Relaxed structures from a DFT study of an O vacancy holding one H in amorphous In-Zn oxide (In:Zn = 1:2)

They can include metastable forms and reference structures, such as a clean host or a free molecule. Learned potentials proposed many of the starting structures, and made any amorphous part.

A periodic cell (In24O84Zn48), relaxed in r2SCAN:
156
Lattice="12.6061 0 0 0 12.6061 0 0 0 12.6061" pbc="T T T"
O 4.873 4.503 0.035
Zn 4.929 8.281 0.222
O 12.592 8.4 0.292
Zn 4.345 12.405 0.314
In 8.057 9.988 0.418
Zn 1.26 11.925 0.447
O 9.578 5.016 0.593
Zn 11.817 6.674 0.598
O 10.219 10.294 0.557
O 6.05 9.698 0.844
Zn 8.097 3.798 0.91
O 12.539 4.918 0.855
In 11.86 1.536 0.958
O 4.264 1.724 1.084
Zn 2.567 2.677 1.164
Zn 8.699 0.63 1.523
In 8.671 6.78 1.455
O 1.242 1.231 1.632
O 1.883 7.139 1.737
O 7.498 2.185 1.776
O 7.178 5.381 1.831
O 0.744 10.704 1.852
In 5.075 5.066 2.039
O 4.86 7.225 2.024
O 7.825 11.485 1.998
O 10.625 0.186 2.138
O 10.692 2.792 2.124
Zn 1.441 5.27 2.078
Zn 0.741 8.752 2.08
Zn 11.364 10.974 2.069
O 4.145 11.836 2.207
O 2.977 4.204 2.379
O 10.648 6.795 2.367
Zn 5.886 10.958 2.367
In 11.028 4.715 2.537
O 8.158 8.428 2.682
Zn 2.45 11.147 2.782
Zn 4.472 1.115 2.906
Zn 3.214 7.53 3.076
Zn 8.784 10.275 3.252
In 6.285 8.011 3.409
Zn 1.361 1.119 3.595
Zn 10.709 1.517 3.626
O 0.226 4.895 3.641
O 2.872 9.401 3.602
O 5.309 3.856 3.699
O 10.713 10.007 3.667
In 6.937 2.458 3.81
Zn 10.963 8.069 3.806
O 0.335 8.199 3.969
O 5.864 9.953 4.101
O 3.083 1.792 4.206
O 5.702 0.838 4.364
O 8.979 1.771 4.442
O 1.379 11.768 4.4
O 2.835 6.223 4.546
O 12.399 1.758 4.551
In 3.355 3.983 4.619
Zn 0.893 6.462 4.658
O 10.356 4.526 4.926
O 5.62 6.872 4.953
Zn 4.099 9.95 4.996
In 1.222 9.739 5.088
O 8.549 10.833 5.072
Zn 9.073 0.116 5.385
In 12.386 3.742 5.435
O 7.289 3.49 5.642
Zn 6.588 11.175 5.603
Zn 0.152 0.063 5.787
In 3.926 0.73 5.846
Zn 9.239 3.218 5.835
O 10.54 7.957 5.758
Zn 9.716 6.112 5.891
In 10.375 10.191 5.909
O 1.795 3.641 6.088
O 4.548 11.373 6.185
In 6.396 5.307 6.277
In 3.876 6.947 6.266
O 2.802 8.899 6.282
O 10.851 12.597 6.269
O 0.228 5.841 6.383
O 7.51 0.11 6.523
O 4.364 4.725 6.506
O 12.415 10.289 6.549
O 8.005 6.579 6.689
O 1.894 0.51 6.776
In 6.964 1.933 7.247
Zn 11.712 7.198 7.191
O 4.861 1.728 7.425
O 11.982 2.757 7.404
Zn 7.034 8.268 7.448
O 6.708 10.16 7.469
Zn 1.335 2.189 7.646
O 9.073 2.52 7.707
O 5.519 7.082 7.677
Zn 10.629 1.21 7.832
In 1.567 5.07 7.822
O 10.398 5.801 7.825
Zn 4.854 10.493 7.977
O 9.818 10.565 7.966
O 2.726 6.761 8.126
Zn 2.076 8.702 8.149
Zn 7.96 11.625 8.079
O 6.588 3.865 8.22
In 4.494 3.626 8.44
Zn 2.248 12.176 8.431
Zn 11.143 4.141 8.523
Zn 8.799 6.472 8.568
O 0.101 8.103 8.59
In 12.019 10.15 8.646
O 2.446 3.447 8.77
O 3.894 9.121 9.079
O 1.447 10.498 9.117
O 7.208 0.558 9.203
O 8.14 8.205 9.152
O 4.036 11.788 9.216
O 0.101 4.93 9.442
O 1.459 1.045 9.459
In 4.479 7.176 9.493
In 8.063 3.595 9.585
Zn 9.128 9.737 9.59
O 10.805 0.542 9.719
Zn 5.259 0.58 9.658
O 4.561 5.157 9.986
Zn 0.066 6.828 10.052
O 10.038 3.751 10.161
O 4.591 2.306 10.281
O 8.073 5.687 10.264
Zn 2.659 2.19 10.389
O 10.964 9.919 10.419
Zn 12.591 0.88 10.539
In 3.089 10.375 10.607
Zn 7.578 7.598 10.89
Zn 10.18 2.029 10.975
Zn 7.606 0.093 11.083
O 8.355 10.866 11.05
Zn 6.153 5.25 11.28
Zn 9.79 5.396 11.299
O 1.69 6.118 11.275
O 11.159 6.756 11.29
O 5.74 7.255 11.299
In 0.4 4.316 11.477
Zn 3.298 4.927 11.473
In 10.385 11.678 11.502
O 7.257 3.456 11.573
O 11.993 2.49 11.682
O 5.842 0.331 11.798
O 2.212 3.317 11.92
O 3.278 8.771 11.92
Zn 10.842 8.727 12.001
O 2.773 11.904 11.953
O 9.192 0.795 12.122
In 5.549 2.423 12.212
O 12.221 12.461 12.18
Zn 1.829 7.668 12.432
O 8.745 8.052 12.362

A periodic cell (HIn24O83Zn48, charge +1), relaxed in r2SCAN:
156
Lattice="12.6061 0 0 0 12.6061 0 0 0 12.6061" pbc="T T T"
O 4.811 4.588 0.027
Zn 4.949 8.221 0.145
Zn 4.206 12.535 0.247
O 12.57 8.384 0.28
In 8.069 9.969 0.368
Zn 1.197 11.851 0.434
O 10.206 10.278 0.491
O 9.554 5.019 0.576
Zn 11.759 6.655 0.582
Zn 8.092 3.8 0.949
O 12.515 4.909 0.865
In 11.834 1.504 0.957
O 6.099 9.504 1.049
O 4.231 1.796 1.094
Zn 2.497 2.7 1.18
Zn 8.719 0.633 1.489
In 8.63 6.762 1.489
O 1.216 1.224 1.639
O 1.853 7.135 1.737
O 7.506 2.168 1.803
O 7.164 5.343 1.897
O 0.743 10.688 1.891
O 7.856 11.478 1.933
In 5.057 5.042 2.038
O 4.807 7.181 2
Zn 11.324 10.947 2.009
O 10.616 0.16 2.141
O 10.667 2.76 2.137
Zn 1.414 5.268 2.084
Zn 0.704 8.739 2.071
O 4.11 11.908 2.124
Zn 5.897 11.191 2.169
O 10.642 6.763 2.338
O 2.942 4.192 2.417
In 11.012 4.687 2.518
O 8.202 8.38 2.802
Zn 2.486 11.119 2.788
Zn 4.415 1.149 2.913
Zn 3.179 7.534 3.072
In 6.173 8.367 3.071
Zn 8.683 10.265 3.339
Zn 1.321 1.081 3.591
Zn 10.682 1.482 3.629
O 3 9.413 3.627
O 10.665 9.974 3.598
O 5.289 3.843 3.71
O 0.2 4.891 3.654
Zn 10.983 8.032 3.731
In 6.952 2.498 3.803
O 6.031 10.321 3.927
O 0.371 8.234 3.989
O 3.061 1.756 4.24
O 5.715 0.852 4.345
O 1.466 11.784 4.434
O 8.947 1.663 4.472
O 2.839 6.212 4.541
O 12.364 1.696 4.589
In 3.317 3.953 4.621
Zn 0.864 6.462 4.665
O 10.323 4.462 4.911
O 5.383 7.923 5.038
Zn 4.363 9.748 5.004
In 1.37 9.741 5.095
Zn 6.359 11.794 5.16
O 8.639 10.754 5.254
In 12.364 3.713 5.432
Zn 9.115 0.095 5.513
O 7.264 3.373 5.699
O 10.57 7.868 5.671
Zn 0.138 0.001 5.816
Zn 9.239 3.153 5.836
Zn 9.7 6.064 5.842
In 10.575 10.067 5.779
In 3.743 0.697 5.934
O 1.768 3.612 6.104
O 4.57 11.355 6.146
In 3.803 6.907 6.277
O 0.184 5.815 6.381
O 2.827 8.9 6.362
O 10.856 12.489 6.384
O 4.355 4.7 6.458
O 7.928 6.542 6.54
Zn 6.679 8.058 6.502
O 12.522 10.284 6.544
In 6.414 5.082 6.572
O 7.432 12.539 6.656
O 1.816 0.483 6.865
Zn 11.651 7.155 7.198
In 6.961 1.827 7.345
Zn 8.193 10.896 7.292
O 4.822 1.686 7.434
O 11.922 2.792 7.423
O 9.062 2.429 7.641
O 5.514 6.921 7.619
Zn 1.237 2.191 7.695
O 6.619 9.711 7.668
O 10.243 5.868 7.826
Zn 10.626 1.212 7.868
In 1.481 5.061 7.852
O 9.85 10.084 7.875
Zn 4.663 10.496 7.881
O 2.702 6.722 8.141
Zn 2.04 8.655 8.171
O 6.514 3.835 8.276
In 4.416 3.579 8.486
Zn 10.991 4.18 8.518
Zn 8.668 6.711 8.543
H 6.806 9.28 8.524
Zn 2.189 12.169 8.541
O 0.082 8.054 8.574
In 12.011 10.081 8.632
O 2.373 3.449 8.793
O 3.913 9.105 9.067
O 1.437 10.452 9.158
O 4.054 11.801 9.226
O 12.597 4.921 9.436
O 1.401 1.057 9.491
O 7.13 1.305 9.497
In 4.5 7.154 9.45
Zn 9.099 9.357 9.582
O 10.788 0.494 9.719
Zn 5.194 0.656 9.733
In 7.917 3.385 9.708
O 4.528 5.164 9.994
O 9.918 3.714 10.148
Zn 0.008 6.82 10.066
O 8.001 5.707 10.164
O 4.46 2.35 10.349
Zn 2.541 2.226 10.45
O 10.897 9.866 10.37
Zn 12.551 0.835 10.579
In 3.103 10.34 10.614
Zn 7.7 7.681 10.69
Zn 7.566 0.1 11.022
Zn 10.161 2.013 10.974
O 8.278 10.853 10.98
O 5.838 7.341 11.189
Zn 6.147 5.328 11.285
Zn 9.675 5.397 11.255
O 1.621 6.126 11.25
O 11.097 6.728 11.291
In 10.317 11.647 11.412
In 0.317 4.324 11.477
Zn 3.241 4.958 11.472
O 11.957 2.471 11.687
O 7.195 3.578 11.698
O 5.792 0.351 11.802
O 3.286 8.736 11.917
O 2.691 11.893 11.907
O 2.138 3.365 11.958
Zn 10.824 8.702 11.982
O 9.161 0.773 12.097
In 5.51 2.485 12.22
O 12.157 12.411 12.191
Zn 1.804 7.654 12.43
O 8.676 8.01 12.383

A periodic cell (HIn24O83Zn48, charge +1), relaxed in HSE06:
156
Lattice="12.6061 0 0 0 12.6061 0 0 0 12.6061" pbc="T T T"
O 4.802 4.59 0.029
Zn 4.947 8.24 0.139
Zn 4.177 12.543 0.245
O 12.572 8.382 0.287
In 8.078 9.982 0.363
Zn 1.163 11.738 0.353
O 10.21 10.294 0.478
O 9.546 5.027 0.583
Zn 11.741 6.661 0.572
Zn 8.068 3.811 0.946
O 12.528 4.93 0.86
In 11.874 1.499 0.969
O 4.235 1.803 1.083
O 6.119 9.497 1.052
Zn 2.506 2.717 1.179
Zn 8.732 0.63 1.504
In 8.627 6.764 1.496
O 1.226 1.274 1.67
O 1.863 7.147 1.745
O 7.547 2.18 1.84
O 7.15 5.363 1.87
O 0.744 10.685 1.88
O 7.869 11.461 1.934
In 5.06 5.046 2.033
O 4.813 7.181 2.013
Zn 11.312 10.955 2.022
O 10.639 0.178 2.141
O 10.718 2.773 2.129
Zn 1.417 5.287 2.102
Zn 0.71 8.737 2.082
O 4.113 11.907 2.116
Zn 5.9 11.174 2.175
O 10.633 6.753 2.338
O 2.947 4.206 2.425
In 11.033 4.692 2.496
O 8.191 8.342 2.843
Zn 2.478 11.13 2.79
Zn 4.41 1.145 2.908
Zn 3.185 7.541 3.082
In 6.172 8.362 3.069
Zn 8.672 10.236 3.352
Zn 1.326 1.112 3.609
Zn 10.689 1.511 3.622
O 2.99 9.425 3.63
O 10.663 9.961 3.599
O 5.296 3.842 3.692
O 0.187 4.908 3.657
Zn 10.986 8.021 3.736
In 6.954 2.489 3.81
O 6.043 10.31 3.931
O 0.374 8.235 4
O 5.731 0.846 4.315
O 3.081 1.752 4.262
O 1.441 11.776 4.433
O 8.959 1.646 4.478
O 2.843 6.214 4.548
O 12.366 1.716 4.602
In 3.332 3.955 4.616
Zn 0.871 6.462 4.682
O 10.331 4.449 4.935
O 5.374 7.924 5.029
Zn 4.361 9.748 4.997
In 1.368 9.743 5.096
Zn 6.348 11.804 5.16
O 8.666 10.75 5.261
In 12.364 3.726 5.433
Zn 9.137 0.091 5.538
O 7.258 3.353 5.699
O 10.566 7.854 5.672
Zn 0.139 0.016 5.807
Zn 9.235 3.134 5.831
In 10.58 10.04 5.778
In 3.746 0.698 5.948
Zn 9.699 6.053 5.855
O 1.769 3.634 6.08
O 4.562 11.359 6.142
In 3.805 6.903 6.27
O 4.37 4.694 6.443
O 0.187 5.814 6.396
O 2.816 8.889 6.35
O 10.876 12.492 6.408
O 7.914 6.508 6.538
Zn 6.674 8.031 6.485
O 12.511 10.24 6.542
In 6.415 5.054 6.566
O 7.438 12.531 6.655
O 1.829 0.485 6.866
Zn 11.647 7.148 7.207
Zn 8.193 10.87 7.27
O 4.841 1.693 7.413
In 6.974 1.812 7.353
O 11.928 2.809 7.425
O 9.054 2.418 7.64
O 5.506 6.905 7.602
Zn 1.236 2.194 7.677
O 6.623 9.687 7.659
In 1.479 5.059 7.849
O 10.241 5.87 7.84
Zn 10.627 1.221 7.879
O 9.861 10.072 7.867
Zn 4.676 10.487 7.881
O 2.707 6.705 8.122
Zn 2.039 8.64 8.159
O 6.518 3.829 8.274
In 4.425 3.574 8.469
Zn 10.996 4.186 8.537
Zn 8.652 6.69 8.545
H 6.822 9.253 8.506
O 0.083 8.044 8.585
In 12.017 10.059 8.623
Zn 2.179 12.175 8.555
O 2.388 3.452 8.755
O 3.908 9.085 9.061
O 1.432 10.448 9.152
O 4.054 11.787 9.218
In 4.51 7.142 9.422
O 1.39 1.067 9.489
O 7.126 1.31 9.498
O 0.006 4.909 9.456
Zn 9.109 9.381 9.589
O 10.774 0.521 9.739
Zn 5.19 0.648 9.742
In 7.9 3.382 9.717
O 4.521 5.162 9.978
Zn 0.002 6.808 10.079
O 9.888 3.715 10.153
O 7.983 5.711 10.175
O 4.451 2.35 10.324
Zn 2.532 2.252 10.42
O 10.91 9.908 10.361
Zn 12.535 0.864 10.574
In 3.105 10.323 10.589
Zn 7.681 7.685 10.716
Zn 7.559 0.12 11.044
Zn 10.164 2.03 11.004
O 8.278 10.87 10.996
O 5.807 7.344 11.174
Zn 6.131 5.332 11.279
Zn 9.66 5.405 11.263
O 1.617 6.134 11.261
O 11.077 6.751 11.289
In 10.31 11.67 11.414
In 0.329 4.326 11.493
Zn 3.24 4.968 11.46
O 11.959 2.486 11.709
O 7.168 3.564 11.694
O 5.768 0.365 11.79
O 2.142 3.371 11.944
O 3.277 8.769 11.934
O 2.689 11.856 11.89
Zn 10.852 8.737 11.97
O 9.155 0.778 12.108
In 5.473 2.494 12.19
O 12.154 12.424 12.183
Zn 1.81 7.66 12.44
O 8.651 8.019 12.41

A periodic cell (HIn24O83Zn48, charge +1), relaxed in r2SCAN:
156
Lattice="12.6061 0 0 0 12.6061 0 0 0 12.6061" pbc="T T T"
O 4.829 4.609 0.099
Zn 4.99 8.238 0.246
O 0.008 8.386 0.256
Zn 1.14 11.516 0.286
Zn 4.218 12.514 0.288
In 8.082 9.988 0.405
O 10.236 10.303 0.527
O 9.57 5.019 0.633
Zn 11.756 6.665 0.619
O 12.563 4.929 0.893
In 11.945 1.488 0.965
Zn 8.147 3.777 1.016
O 4.245 1.792 1.147
Zn 2.528 2.74 1.194
O 6.12 9.521 1.152
Zn 8.821 0.585 1.502
In 8.643 6.747 1.586
O 1.267 1.353 1.745
O 1.915 7.147 1.71
O 7.542 2.107 1.786
O 0.755 10.63 1.911
O 7.196 5.294 2.025
O 7.883 11.472 2.01
O 10.711 0.14 2.132
O 10.715 2.729 2.124
In 5.085 5.083 2.101
Zn 1.45 5.295 2.119
O 4.816 7.206 2.093
Zn 0.685 8.678 2.084
Zn 11.34 10.911 2.065
O 4.116 11.882 2.154
Zn 5.921 11.19 2.292
O 3.019 4.232 2.446
O 10.679 6.741 2.378
In 11.055 4.653 2.545
Zn 2.467 11.142 2.806
Zn 4.378 1.091 2.952
O 8.208 8.318 2.972
Zn 3.155 7.567 3.122
In 6.176 8.361 3.182
Zn 8.711 10.242 3.388
Zn 10.796 1.444 3.619
O 10.688 9.948 3.647
Zn 1.364 1.132 3.658
O 0.251 4.872 3.691
O 2.981 9.438 3.666
In 7.102 2.228 3.78
Zn 10.942 8.005 3.789
O 5.325 4.098 3.969
O 0.345 8.21 3.993
O 5.984 10.272 4.035
O 5.742 0.752 4.312
O 3.121 1.824 4.298
O 9.065 1.542 4.449
O 1.423 11.808 4.433
In 3.212 4.025 4.625
O 2.741 6.232 4.565
O 12.406 1.733 4.656
Zn 0.762 6.469 4.751
O 10.334 4.444 4.86
In 1.309 9.758 5.075
Zn 4.301 9.794 5.099
O 5.279 7.826 5.155
O 8.667 10.77 5.274
Zn 6.38 11.717 5.307
In 12.367 3.732 5.5
Zn 9.178 0.067 5.639
O 7.346 3.157 5.615
In 6.286 4.9 5.697
O 10.488 7.819 5.715
Zn 9.339 3.08 5.791
Zn 9.582 6.029 5.782
In 10.561 10.028 5.839
Zn 0.18 0.029 5.856
In 3.821 0.789 6.008
O 7.673 6.358 6.138
O 1.793 3.697 6.152
O 4.526 11.436 6.183
In 3.684 6.971 6.286
O 2.754 8.914 6.354
O 0.096 5.819 6.479
Zn 6.733 8.055 6.455
O 10.938 12.474 6.454
O 4.418 4.958 6.569
O 12.516 10.23 6.568
O 7.476 12.553 6.724
O 1.869 0.546 6.884
Zn 11.42 7.056 7.335
Zn 8.132 10.785 7.332
O 4.931 1.895 7.408
In 7.077 1.869 7.399
O 6.592 9.705 7.388
O 11.993 2.815 7.481
O 9.178 2.393 7.586
Zn 1.326 2.256 7.734
O 9.916 5.743 7.775
Zn 10.718 1.202 7.909
In 1.464 5.135 7.94
O 9.855 10.065 7.925
Zn 4.924 10.532 7.916
O 6.752 4.068 8.194
O 2.777 6.777 8.2
Zn 2.024 8.695 8.175
Zn 7.947 5.942 8.291
O 6.211 7.208 8.361
In 4.598 3.803 8.48
Zn 10.898 4.173 8.503
Zn 2.238 12.174 8.529
O 0.023 8.011 8.576
H 6.542 8.095 8.61
In 11.997 10.06 8.656
O 2.509 3.554 8.776
O 3.958 9.143 8.979
O 1.456 10.457 9.154
O 4.131 11.842 9.202
O 12.531 4.934 9.445
O 1.529 1.095 9.525
O 7.163 1.36 9.542
Zn 9.045 9.456 9.658
O 10.859 0.52 9.759
Zn 5.207 0.723 9.759
In 7.861 3.39 9.839
In 4.455 7.307 9.774
O 4.593 5.272 10.07
Zn 12.579 6.839 10.105
O 9.883 3.713 10.178
O 4.581 2.476 10.331
O 7.98 5.727 10.3
Zn 2.656 2.347 10.394
O 10.926 9.906 10.42
In 3.19 10.323 10.536
Zn 0.027 0.874 10.563
Zn 7.803 7.704 10.765
Zn 10.215 2.033 10.997
Zn 7.575 0.156 11.1
O 8.29 10.942 11.079
O 1.634 6.111 11.222
Zn 9.68 5.404 11.291
O 11.1 6.719 11.346
Zn 6.205 5.386 11.406
O 5.945 7.369 11.387
In 10.357 11.679 11.45
In 0.337 4.339 11.495
Zn 3.278 4.973 11.505
O 12.014 2.476 11.698
O 3.411 8.509 11.665
O 5.76 0.387 11.803
O 7.206 3.575 11.819
O 2.183 3.386 11.964
Zn 10.803 8.706 12.005
O 2.764 11.673 11.994
O 9.209 0.811 12.132
O 12.245 12.414 12.169
In 5.503 2.507 12.277
Zn 1.833 7.643 12.401
O 8.744 8.02 12.525

A periodic cell (HIn24O83Zn48, charge +1), relaxed in HSE06:
156
Lattice="12.6061 0 0 0 12.6061 0 0 0 12.6061" pbc="T T T"
O 4.81 4.618 0.094
Zn 4.988 8.263 0.238
Zn 1.117 11.473 0.245
O 12.604 8.386 0.256
Zn 4.194 12.516 0.284
In 8.086 9.993 0.395
O 10.237 10.316 0.507
Zn 11.734 6.671 0.607
O 9.554 5.009 0.653
O 12.56 4.946 0.883
In 11.974 1.477 0.972
Zn 8.104 3.782 1.018
O 4.248 1.803 1.134
Zn 2.531 2.751 1.182
O 6.133 9.523 1.155
Zn 8.86 0.554 1.492
In 8.629 6.74 1.599
O 1.917 7.164 1.714
O 1.277 1.376 1.76
O 7.626 2.094 1.832
O 0.765 10.633 1.897
O 7.162 5.309 1.988
O 7.905 11.45 2.012
O 10.743 0.145 2.137
O 10.777 2.73 2.135
In 5.064 5.104 2.09
Zn 1.434 5.321 2.127
O 4.81 7.22 2.096
Zn 0.692 8.687 2.084
Zn 11.334 10.907 2.06
O 4.125 11.888 2.146
Zn 5.931 11.184 2.305
O 2.995 4.242 2.433
O 10.663 6.725 2.371
In 11.062 4.654 2.518
Zn 2.47 11.146 2.804
Zn 4.404 1.098 2.942
O 8.184 8.277 3.01
Zn 3.153 7.577 3.131
In 6.165 8.362 3.177
Zn 8.698 10.21 3.404
Zn 10.834 1.452 3.619
O 10.68 9.924 3.632
Zn 1.389 1.153 3.668
O 0.226 4.897 3.691
O 2.978 9.45 3.672
In 7.222 2.109 3.805
Zn 10.952 7.989 3.773
O 5.251 4.199 3.976
O 0.348 8.22 3.995
O 6.002 10.259 4.04
O 5.796 0.714 4.253
O 3.16 1.821 4.307
O 1.415 11.804 4.434
O 9.139 1.509 4.511
In 3.196 4.04 4.601
O 2.728 6.24 4.569
O 12.435 1.753 4.668
Zn 0.755 6.477 4.765
O 10.336 4.433 4.884
In 1.312 9.762 5.072
Zn 4.306 9.791 5.1
O 5.254 7.837 5.152
O 8.71 10.762 5.289
Zn 6.373 11.711 5.326
In 12.365 3.751 5.495
O 7.335 3.135 5.587
Zn 9.237 0.038 5.712
In 6.274 4.875 5.669
O 10.492 7.783 5.698
Zn 0.192 0.05 5.849
Zn 9.338 3.08 5.817
Zn 9.559 6.017 5.795
In 10.564 9.959 5.825
In 3.816 0.797 6.022
O 1.793 3.719 6.119
O 7.647 6.324 6.133
O 4.516 11.452 6.174
In 3.674 6.967 6.277
O 2.744 8.908 6.345
O 0.098 5.817 6.492
Zn 6.706 8.028 6.455
O 10.992 12.491 6.52
O 4.448 4.989 6.6
O 12.499 10.175 6.552
O 7.493 12.55 6.725
O 1.884 0.558 6.887
Zn 11.412 7.043 7.34
O 6.577 9.709 7.35
Zn 8.136 10.756 7.318
O 4.948 1.906 7.377
In 7.084 1.861 7.407
O 11.995 2.85 7.477
O 9.166 2.39 7.601
Zn 1.319 2.267 7.715
O 9.905 5.744 7.787
Zn 10.729 1.23 7.935
In 1.461 5.141 7.939
O 9.873 10.039 7.899
Zn 4.92 10.53 7.913
O 6.76 4.042 8.213
O 2.769 6.773 8.181
Zn 2.015 8.684 8.164
Zn 7.934 5.923 8.306
O 6.238 7.222 8.369
In 4.607 3.813 8.462
Zn 10.898 4.188 8.528
Zn 2.228 12.185 8.541
O 0.01 8.004 8.586
H 6.594 8.095 8.623
In 11.996 10.046 8.634
O 2.517 3.562 8.733
O 3.95 9.134 8.979
O 1.447 10.456 9.14
O 4.124 11.835 9.198
O 1.508 1.107 9.518
O 7.156 1.36 9.543
O 12.546 4.929 9.464
Zn 9.072 9.405 9.632
O 10.853 0.544 9.781
Zn 5.206 0.717 9.763
In 4.483 7.314 9.752
In 7.849 3.378 9.859
O 4.58 5.285 10.051
Zn 12.566 6.833 10.12
O 9.862 3.71 10.191
O 4.564 2.481 10.294
O 7.952 5.703 10.322
Zn 2.639 2.374 10.356
O 10.94 9.938 10.399
In 3.18 10.316 10.518
Zn 0.019 0.883 10.574
Zn 7.8 7.704 10.781
Zn 10.228 2.045 11.025
Zn 7.562 0.17 11.125
O 8.283 10.965 11.106
O 1.618 6.12 11.236
Zn 9.657 5.402 11.311
O 11.07 6.734 11.345
Zn 6.187 5.391 11.404
O 5.924 7.376 11.378
In 10.343 11.688 11.434
In 0.346 4.341 11.507
Zn 3.268 4.994 11.489
O 12.026 2.485 11.722
O 3.4 8.537 11.67
O 5.731 0.408 11.79
O 7.172 3.543 11.825
O 2.186 3.393 11.941
Zn 10.802 8.729 11.987
O 2.757 11.649 11.98
O 9.212 0.814 12.134
In 5.444 2.524 12.233
O 12.235 12.414 12.168
Zn 1.832 7.654 12.407
O 8.725 8.02 12.566

A periodic cell (HIn24O83Zn48, charge +1), relaxed in r2SCAN:
156
Lattice="12.6061 0 0 0 12.6061 0 0 0 12.6061" pbc="T T T"
O 4.852 4.627 0.056
Zn 4.845 8.349 0.238
Zn 4.203 12.566 0.266
O 9.538 5.18 0.364
O 12.472 8.29 0.372
Zn 11.578 6.558 0.538
In 8.067 9.999 0.499
O 10.228 10.306 0.54
Zn 1.235 11.8 0.461
Zn 8.199 3.873 0.827
O 12.531 4.913 0.925
In 11.928 1.556 0.983
O 4.264 1.851 1.127
O 6.05 9.625 1.095
Zn 2.539 2.752 1.186
Zn 8.822 0.654 1.475
In 8.631 6.786 1.471
O 7.573 2.23 1.628
O 1.28 1.302 1.718
O 1.907 7.135 1.78
O 7.219 5.323 1.889
O 0.786 10.647 1.913
O 4.824 7.216 2.019
Zn 11.387 10.929 2.026
O 7.911 11.553 1.984
O 10.715 0.162 2.113
O 10.647 2.772 2.106
In 5.107 5.102 2.073
Zn 1.447 5.295 2.132
Zn 0.687 8.683 2.11
O 4.07 11.904 2.099
Zn 5.942 11.361 2.324
O 10.575 6.656 2.41
O 3.018 4.212 2.476
O 8.181 8.497 2.629
In 11.086 4.638 2.664
Zn 2.525 11.062 2.817
Zn 4.329 1.115 2.919
In 6.156 8.462 3.079
Zn 3.207 7.524 3.16
Zn 8.809 10.306 3.298
Zn 10.793 1.441 3.616
In 7.124 2.291 3.639
O 10.76 9.897 3.583
Zn 1.401 1.064 3.656
O 0.281 4.851 3.731
Zn 11.02 7.965 3.736
O 3.025 9.402 3.7
O 5.94 0.62 3.857
O 5.413 4.03 3.888
O 0.39 8.179 4.028
O 5.959 10.324 4.006
O 9.064 1.545 4.41
O 3.171 1.737 4.368
O 1.563 11.801 4.497
O 12.428 1.685 4.61
O 2.811 6.197 4.621
In 3.231 3.967 4.657
Zn 0.85 6.444 4.794
O 10.337 4.329 4.889
O 5.328 7.82 4.97
In 1.375 9.719 5.11
O 8.792 10.806 5.146
Zn 4.361 9.723 5.166
Zn 6.29 11.834 5.172
In 12.366 3.666 5.515
Zn 9.178 0.061 5.627
O 7.258 2.951 5.608
Zn 9.65 5.973 5.748
O 10.541 7.748 5.651
Zn 9.252 3.008 5.829
In 6.239 4.714 5.774
In 10.59 9.96 5.791
Zn 0.143 12.55 5.864
In 3.636 0.593 6.106
O 7.733 6.054 6.15
H 7.934 8.822 6.085
O 1.761 3.593 6.165
In 3.852 6.928 6.33
O 4.637 11.346 6.323
Zn 6.772 7.86 6.377
O 2.817 8.88 6.378
O 4.315 4.714 6.483
O 0.107 5.758 6.472
O 12.526 10.274 6.526
O 10.916 12.523 6.473
O 7.451 12.411 6.588
Zn 7.884 10.375 6.902
O 1.742 0.47 6.971
In 6.955 1.644 7.331
Zn 11.465 7.04 7.298
O 4.84 1.76 7.385
O 11.934 2.779 7.493
O 9.038 2.315 7.648
O 5.586 7.078 7.634
O 10 5.709 7.747
Zn 1.265 2.228 7.783
O 9.869 9.991 7.826
Zn 10.671 1.187 7.938
In 1.503 5.096 7.902
O 6.694 3.985 8.149
Zn 8.005 5.774 8.125
O 2.723 6.76 8.175
Zn 2.049 8.712 8.187
Zn 5.109 10.567 8.23
In 4.559 3.692 8.46
Zn 10.985 4.195 8.509
O 0.024 8.012 8.538
O 6.953 10.076 8.546
In 11.908 10.012 8.64
Zn 2.134 12.145 8.643
O 2.485 3.511 8.798
O 3.889 9.177 9.124
O 1.353 10.431 9.203
O 4.022 11.856 9.281
In 4.562 7.259 9.427
Zn 8.727 10.186 9.421
O 7.093 1.205 9.483
O 12.587 4.921 9.461
O 1.467 1.128 9.556
In 7.909 3.163 9.634
O 10.813 0.561 9.801
Zn 5.144 0.677 9.834
O 4.57 5.25 9.979
O 7.924 6.015 10.045
O 9.836 3.759 10.105
Zn 0.045 6.842 10.068
O 4.57 2.46 10.348
Zn 2.644 2.322 10.442
O 10.778 9.983 10.379
Zn 12.597 0.877 10.609
In 3.053 10.364 10.652
Zn 10.21 2.106 11.01
Zn 9.624 5.527 11.03
Zn 7.553 7.661 10.952
Zn 7.551 0.155 11.129
Zn 6.139 5.346 11.232
O 11.084 6.797 11.212
O 8.257 10.955 11.156
O 1.633 6.161 11.26
O 5.706 7.408 11.286
In 0.355 4.368 11.516
Zn 3.287 5.022 11.463
In 10.363 11.711 11.517
O 7.216 3.65 11.584
O 11.991 2.527 11.711
O 5.782 0.43 11.845
Zn 10.827 8.759 11.926
O 2.682 11.97 11.901
O 2.192 3.428 11.974
O 9.187 0.855 12.104
O 3.164 8.861 12.067
O 12.229 12.462 12.231
In 5.565 2.552 12.277
O 8.709 8.111 12.353
Zn 1.739 7.662 12.483
